Relaxed structures from a DFT study of interstitial O in amorphous InGaZnO4 of low density (4.75 g/cm³)

They can include metastable forms and reference structures, such as a clean host or a free molecule. Learned potentials proposed many of the starting structures, and made any amorphous part.

A periodic cell (Ga24In24O97Zn24, charge -2), relaxed in HSE06:
169
Lattice="13.9184 0 0 0 13.9184 0 0 0 13.9184" pbc="T T T"
O 6.327 2.175 0.077
O 1.479 6.235 0.172
In 0.091 4.48 0.393
O 13.348 8.733 0.54
Ga 10.373 10.78 0.492
O 12.217 11.542 0.522
O 9.787 12.584 0.549
O 0.571 0.316 0.609
O 5.885 11.836 0.586
In 6.037 0.144 0.936
In 0.505 10.482 0.915
O 11.484 0.776 1.016
O 8.985 2.739 1.006
O 6.428 5.147 1.297
In 7.075 10.391 1.345
O 12.892 2.979 1.436
O 10.489 7.183 1.361
Ga 13.224 1.185 1.607
Zn 7.245 3.38 1.581
In 0.578 7.409 1.737
O 4.442 7.627 1.729
O 7.369 8.466 1.838
In 10.819 2.879 1.873
O 13.428 5.674 1.926
O 1.915 9.116 1.942
O 2.367 12.431 1.912
Zn 9.784 13.877 1.99
O 7.772 0.263 2.229
O 10.305 10.088 2.236
Zn 11.722 6.094 2.531
Zn 12.03 11.387 2.499
In 6.203 6.774 2.671
In 9.245 8.056 2.757
O 13.886 11.075 2.842
O 5.256 13.324 2.898
Ga 3.587 8.68 2.953
Ga 3.811 12.214 3
O 10.693 4.514 3.068
O 7.777 11.408 3.065
O 4.441 10.477 3.238
O 13.447 0.562 3.298
O 10.705 12.537 3.262
O 7.138 2.938 3.445
O 10.33 1.393 3.457
O 8.176 6.336 3.481
O 13.514 8.081 3.498
Ga 6.999 13.019 3.451
In 0.808 12.855 3.598
Zn 0.903 9.413 3.838
Ga 9.485 11.03 3.799
O 10.804 6.951 4.147
Ga 9.643 5.476 4.205
O 5.323 8.226 4.245
In 8.458 1.621 4.259
O 5.476 5.542 4.303
O 2.469 8.093 4.291
O 9.071 9.264 4.427
O 2.733 12.68 4.511
In 11.742 13.885 4.531
Zn 12.092 8.209 4.707
Ga 5.375 9.937 4.826
In 6.887 4.25 4.978
O 7.528 13.797 4.985
O 13.342 12.678 5.182
O 8.991 4.425 5.514
O 1.315 10.302 5.542
O 9.966 11.522 5.514
O 6.88 10.53 5.71
Ga 2.709 11.483 5.887
In 5.536 6.793 5.958
Ga 8.138 9.013 5.992
O 12.222 9.595 5.958
O 7.539 2.3 6.144
O 4.052 10.243 6.057
O 10.721 0.492 6.233
In 2.651 8.57 6.249
Zn 13.517 11.073 6.204
O 7.183 7.691 6.614
Ga 10.765 10.344 6.694
In 6.791 0.533 6.893
Zn 9.72 12.895 6.866
O 6.614 4.949 6.969
O 5.347 12.845 6.972
O 3.975 7.295 7.177
Ga 6.72 11.605 7.205
O 9.404 9.296 7.298
In 8.519 3.695 7.407
O 2.408 12.027 7.598
O 7.982 12.904 7.628
Zn 11.153 1.298 7.884
O 13.699 11.224 8.107
O 10.694 11.573 8.141
Zn 3.883 13.062 8.108
O 2.039 9.012 8.186
O 10.079 2.747 8.31
O 7.031 10.484 8.614
Ga 1.441 10.701 8.591
O 5.987 1.208 8.673
Zn 6.437 5.444 8.821
Zn 9.011 10.434 8.821
Zn 3.728 8.204 8.935
Zn 12.377 12.277 9.042
O 12.215 0.361 9.149
O 7.717 3.68 9.354
O 5.046 4.167 9.43
Ga 6.157 2.754 9.646
O 3.571 13.873 9.776
O 4.352 9.786 9.965
Ga 6.01 10.481 10.114
Zn 5.6 0.015 10.175
Zn 9.68 3.051 10.205
O 7.183 6.576 10.226
O 4.484 6.928 10.195
O 0.538 2.13 10.273
Zn 2.343 1.338 10.379
O 1.768 11 10.388
Ga 12.687 1.496 10.504
O 9.892 5.061 10.601
O 9.553 10.029 10.58
O 11.681 2.984 10.777
O 12.568 11.349 10.793
O 6.075 12.193 10.784
In 3.935 5.008 10.905
O 1.968 5.624 10.906
Zn 2.666 12.599 10.958
O 3.091 2.91 11.225
Ga 5.885 7.566 11.155
O 5.875 1.752 11.261
Ga 8.391 5.753 11.309
Ga 10.922 10.962 11.342
In 1.086 3.81 11.361
O 6.687 9.233 11.362
Zn 3.22 10.006 11.569
Zn 0.249 10.642 11.589
In 11.651 4.897 11.658
O 13.845 8.655 11.718
O 8.888 2.138 11.826
O 10.279 12.582 11.899
O 1.914 0.202 12.042
In 8.643 9.077 12.148
O 12.85 0.627 12.162
In 1.254 7.108 12.21
O 13.588 5.066 12.265
O 3.684 11.776 12.431
Ga 7.319 1.573 12.48
O 7.563 4.625 12.51
O 11.583 6.976 12.474
O 2.871 8.409 12.535
O 8.802 7.102 12.61
Zn 5.568 12.147 12.648
In 4.378 2.317 12.848
O 4.622 4.392 12.811
Ga 0.553 1.127 12.889
O 5.606 6.989 12.889
Ga 12.425 8.516 12.894
O 10.943 9.728 12.861
Zn 8.623 12.561 12.928
O 7.12 13.703 12.944
Zn 9.122 3.518 13.193
O 1.075 11.454 13.195
O 1.025 2.878 13.256
Ga 6.115 5.291 13.448
In 11.626 13.312 13.374
O 10.617 4.695 13.512
Ga 10.242 6.505 13.656
O 8.506 10.485 13.66
Zn 3.984 7.668 13.842
In 2.49 12.981 13.825
O 4.132 0.519 13.903
